Relaxed structures from a DFT study of these cases:
- a full inhibitor layer of butylamine (bound by BuNH2 → C4H10N* + ½ H2) on bare Cu(111)
- an inhibitor layer of butylamine (bound by BuNH2 → C4H10N* + ½ H2) on bare Cu(111)

They can include metastable forms and reference structures, such as a clean host or a free molecule. Learned potentials proposed many of the starting structures, and made any amorphous part.

A slab (Cu108), relaxed in r2SCAN+rVV10 with the first 54 atoms held:
108
Lattice="13.0813 0 0 -6.5407 11.3288 0 0 0 27.5" pbc="T T F"
Cu 2.907 0 6
Cu 7.267 0 6
Cu 11.628 0 6
Cu 0.727 1.259 6
Cu 5.087 1.259 6
Cu 9.448 1.259 6
Cu -1.454 2.518 6
Cu 2.907 2.518 6
Cu 7.267 2.518 6
Cu 0.727 3.776 6
Cu 5.087 3.776 6
Cu 9.448 3.776 6
Cu -1.454 5.035 6
Cu 2.907 5.035 6
Cu 7.267 5.035 6
Cu -3.634 6.294 6
Cu 0.727 6.294 6
Cu 5.087 6.294 6
Cu -1.454 7.553 6
Cu 2.907 7.553 6
Cu 7.267 7.553 6
Cu -3.634 8.811 6
Cu 0.727 8.811 6
Cu 5.087 8.811 6
Cu -5.814 10.07 6
Cu -1.453 10.07 6
Cu 2.907 10.07 6
Cu 1.454 0 8.055
Cu 5.814 0 8.055
Cu 10.174 0 8.055
Cu -0.727 1.259 8.055
Cu 3.634 1.259 8.055
Cu 7.994 1.259 8.055
Cu 1.454 2.518 8.055
Cu 5.814 2.518 8.055
Cu 10.174 2.518 8.055
Cu -0.727 3.776 8.055
Cu 3.634 3.776 8.055
Cu 7.994 3.776 8.055
Cu -2.907 5.035 8.055
Cu 1.454 5.035 8.055
Cu 5.814 5.035 8.055
Cu -0.727 6.294 8.055
Cu 3.634 6.294 8.055
Cu 7.994 6.294 8.055
Cu -2.907 7.553 8.055
Cu 1.454 7.553 8.055
Cu 5.814 7.553 8.055
Cu -5.087 8.811 8.055
Cu -0.727 8.811 8.055
Cu 3.634 8.811 8.055
Cu -2.907 10.07 8.055
Cu 1.454 10.07 8.055
Cu 5.814 10.07 8.055
Cu 2.172 1.246 10.1
Cu 6.533 1.245 10.1
Cu 10.893 1.246 10.1
Cu -0.008 2.504 10.1
Cu 4.353 2.504 10.1
Cu 8.713 2.504 10.1
Cu 2.173 3.763 10.1
Cu 6.533 3.763 10.1
Cu 10.893 3.763 10.1
Cu -0.008 5.022 10.1
Cu 4.353 5.022 10.1
Cu 8.713 5.022 10.099
Cu -2.188 6.281 10.1
Cu 2.173 6.281 10.1
Cu 6.533 6.281 10.1
Cu -0.007 7.539 10.1
Cu 4.353 7.539 10.1
Cu 8.713 7.539 10.1
Cu -2.188 8.798 10.1
Cu 2.173 8.798 10.1
Cu 6.533 8.798 10.1
Cu -4.368 10.057 10.1
Cu -0.008 10.057 10.1
Cu 4.353 10.057 10.1
Cu -2.188 11.316 10.1
Cu 2.173 11.316 10.1
Cu 6.533 11.316 10.1
Cu 0.715 1.239 12.138
Cu 5.076 1.239 12.138
Cu 9.436 1.239 12.138
Cu 2.895 2.498 12.138
Cu 7.256 2.497 12.138
Cu 11.616 2.497 12.138
Cu 0.715 3.756 12.138
Cu 5.076 3.756 12.138
Cu 9.436 3.756 12.138
Cu -1.465 5.015 12.138
Cu 2.895 5.015 12.138
Cu 7.256 5.015 12.138
Cu 0.715 6.274 12.138
Cu 5.076 6.274 12.138
Cu 9.436 6.273 12.138
Cu -1.465 7.532 12.138
Cu 2.896 7.533 12.138
Cu 7.256 7.533 12.138
Cu -3.645 8.791 12.138
Cu 0.715 8.791 12.138
Cu 5.076 8.791 12.138
Cu -1.465 10.05 12.138
Cu 2.895 10.05 12.138
Cu 7.256 10.05 12.138
Cu -3.645 11.309 12.138
Cu 0.715 11.309 12.138
Cu 5.076 11.309 12.138

A slab (C32Cu108H80N8), relaxed in r2SCAN+rVV10 with the first 54 atoms held:
228
Lattice="13.0813 0 0 -6.5407 11.3288 0 0 0 27.5" pbc="T T F"
Cu 2.907 0 6
Cu 7.267 0 6
Cu 11.628 0 6
Cu 0.727 1.259 6
Cu 5.087 1.259 6
Cu 9.448 1.259 6
Cu -1.454 2.518 6
Cu 2.907 2.518 6
Cu 7.267 2.518 6
Cu 0.727 3.776 6
Cu 5.087 3.776 6
Cu 9.448 3.776 6
Cu -1.454 5.035 6
Cu 2.907 5.035 6
Cu 7.267 5.035 6
Cu -3.634 6.294 6
Cu 0.727 6.294 6
Cu 5.087 6.294 6
Cu -1.454 7.553 6
Cu 2.907 7.553 6
Cu 7.267 7.553 6
Cu -3.634 8.811 6
Cu 0.727 8.811 6
Cu 5.087 8.811 6
Cu -5.814 10.07 6
Cu -1.453 10.07 6
Cu 2.907 10.07 6
Cu 1.454 0 8.055
Cu 5.814 0 8.055
Cu 10.174 0 8.055
Cu -0.727 1.259 8.055
Cu 3.634 1.259 8.055
Cu 7.994 1.259 8.055
Cu 1.454 2.518 8.055
Cu 5.814 2.518 8.055
Cu 10.174 2.518 8.055
Cu -0.727 3.776 8.055
Cu 3.634 3.776 8.055
Cu 7.994 3.776 8.055
Cu -2.907 5.035 8.055
Cu 1.454 5.035 8.055
Cu 5.814 5.035 8.055
Cu -0.727 6.294 8.055
Cu 3.634 6.294 8.055
Cu 7.994 6.294 8.055
Cu -2.907 7.553 8.055
Cu 1.454 7.553 8.055
Cu 5.814 7.553 8.055
Cu -5.087 8.811 8.055
Cu -0.727 8.811 8.055
Cu 3.634 8.811 8.055
Cu -2.907 10.07 8.055
Cu 1.454 10.07 8.055
Cu 5.814 10.07 8.055
Cu 4.328 0.018 10.122
Cu 8.698 0.009 10.143
Cu 13.047 0.022 10.123
Cu 2.164 1.236 10.077
Cu 6.533 1.232 10.081
Cu 10.888 1.237 10.081
Cu 0.03 2.51 10.125
Cu 4.393 2.501 10.12
Cu 8.757 2.499 10.123
Cu 2.154 3.791 10.12
Cu 6.517 3.791 10.12
Cu 10.879 3.798 10.125
Cu -0.005 5.025 10.102
Cu 4.347 5.009 10.078
Cu 8.709 5.01 10.077
Cu -2.154 6.278 10.12
Cu 2.198 6.262 10.112
Cu 6.573 6.275 10.122
Cu -0.036 7.551 10.112
Cu 4.359 7.563 10.081
Cu 8.69 7.573 10.12
Cu -2.196 8.786 10.078
Cu 2.174 8.801 10.054
Cu 6.522 8.791 10.082
Cu -4.336 10.056 10.12
Cu 0.01 10.074 10.081
Cu 4.379 10.055 10.143
Cu 2.899 2.511 11.996
Cu 7.266 2.49 11.998
Cu 11.623 2.508 12.007
Cu 5.077 6.286 11.995
Cu 9.446 6.284 11.996
Cu -1.455 10.058 11.996
Cu 7.245 10.055 11.998
Cu 0.764 6.358 12.075
Cu 2.905 7.564 12.107
Cu 0.738 8.815 12.107
Cu 2.864 9.995 12.065
Cu 2.917 0.018 12.231
Cu 11.629 0.003 12.24
Cu 0.725 1.285 12.241
Cu 5.094 1.275 12.236
Cu 9.45 1.261 12.239
Cu 0.747 3.809 12.238
Cu 5.108 3.79 12.234
Cu 9.471 3.788 12.241
Cu -1.435 5.07 12.237
Cu 7.278 5.053 12.231
Cu 7.278 7.567 12.236
Cu -3.632 8.836 12.234
Cu 2.914 5.074 12.252
Cu -1.424 7.579 12.252
Cu 5.065 8.81 12.264
Cu 0.737 11.309 12.264
N 10.477 0.524 13.782
N 1.788 0.576 13.772
N 6.131 0.585 13.786
N 3.979 4.34 13.775
N -0.353 4.426 13.778
N 8.327 4.355 13.772
N -2.591 8.135 13.775
N 6.162 8.118 13.786
H 3.51 3.531 14.168
H -0.814 3.632 14.212
H 7.853 3.551 14.169
H -3.058 7.325 14.169
H 5.697 7.313 14.191
H 3.466 11.042 14.181
H -5.213 11.093 14.169
H -0.874 11.11 14.192
H 3.365 1.513 14.836
H 12.051 1.489 14.822
H 7.71 1.557 14.812
H 1.834 2.405 14.843
H 10.516 2.368 14.825
H 5.532 5.303 14.847
H 9.888 5.309 14.842
H 1.236 5.433 14.76
H 8.35 6.19 14.836
H -0.292 6.304 14.766
H -2.535 9.962 14.847
H 6.216 9.971 14.813
C 2.271 1.395 14.897
C 6.621 1.413 14.9
C 10.958 1.361 14.894
H 6.158 2.412 14.861
C 4.44 5.165 14.904
C 8.795 5.183 14.896
C 0.148 5.3 14.856
H 3.985 6.167 14.853
C -2.107 8.948 14.903
C 6.634 8.956 14.901
H -1.013 9.056 14.852
H 7.731 9.053 14.862
C 1.908 0.761 16.23
C 6.308 0.766 16.24
C 10.616 0.759 16.248
C 4.084 4.521 16.233
C 8.428 4.552 16.23
C -0.178 4.719 16.221
C -2.486 8.318 16.233
C 6.23 8.361 16.241
H 0.818 0.632 16.267
H 5.226 0.585 16.29
H 9.527 0.624 16.31
H 4.539 3.522 16.27
H 8.86 3.543 16.267
H 0.26 3.713 16.289
H 2.998 4.362 16.262
H 7.339 4.418 16.264
H -1.266 4.581 16.293
H -2.083 7.297 16.261
H 6.611 7.332 16.29
H -3.579 8.215 16.272
H 5.135 8.284 16.273
H -4.205 11.079 16.263
H 0.246 11.107 16.272
H 4.513 11.081 16.308
H 1.389 5.696 17.324
H -0.13 6.566 17.323
C 2.37 1.547 17.449
C 11.096 1.597 17.426
H -0.9 1.735 17.355
H 3.457 1.68 17.406
H 7.82 1.753 17.41
H 1.946 2.557 17.411
H 6.28 2.577 17.401
H 10.665 2.602 17.356
C 8.882 5.344 17.448
H -3.113 5.48 17.409
H 5.594 5.494 17.415
C 0.304 5.561 17.394
H 4.049 6.314 17.418
H 8.455 6.353 17.406
H -5.266 9.236 17.401
H -0.912 9.179 17.416
H -2.39 10.112 17.416
H 6.335 10.163 17.412
C 6.739 1.583 17.451
C 4.512 5.321 17.455
C -2.003 9.087 17.455
C 6.725 9.14 17.451
C -0.056 4.933 18.734
H 0.9 0.771 18.846
C 1.985 0.88 18.763
C 6.374 0.916 18.77
C 10.744 0.978 18.772
H 4.623 3.647 18.834
H 8.941 3.682 18.844
H 0.389 3.938 18.832
H 3.072 4.482 18.845
C 4.152 4.632 18.765
H 7.411 4.557 18.839
C 8.496 4.678 18.762
H -1.139 4.814 18.832
H -2.015 7.42 18.844
H -3.509 8.355 18.837
C -2.42 8.432 18.765
C 6.329 8.49 18.77
H -4.121 11.207 18.837
H 5.292 0.772 18.852
H 9.662 0.862 18.878
H 6.741 7.48 18.85
H 5.242 8.407 18.856
H 0.3 11.259 18.854
H 4.65 11.315 18.877
H 2.33 1.459 19.622
H 6.696 1.514 19.625
H 11.097 1.593 19.602
H 4.473 5.218 19.628
H 8.828 5.265 19.621
H 0.291 5.538 19.574
H -2.068 9.001 19.628
H 6.689 9.066 19.625
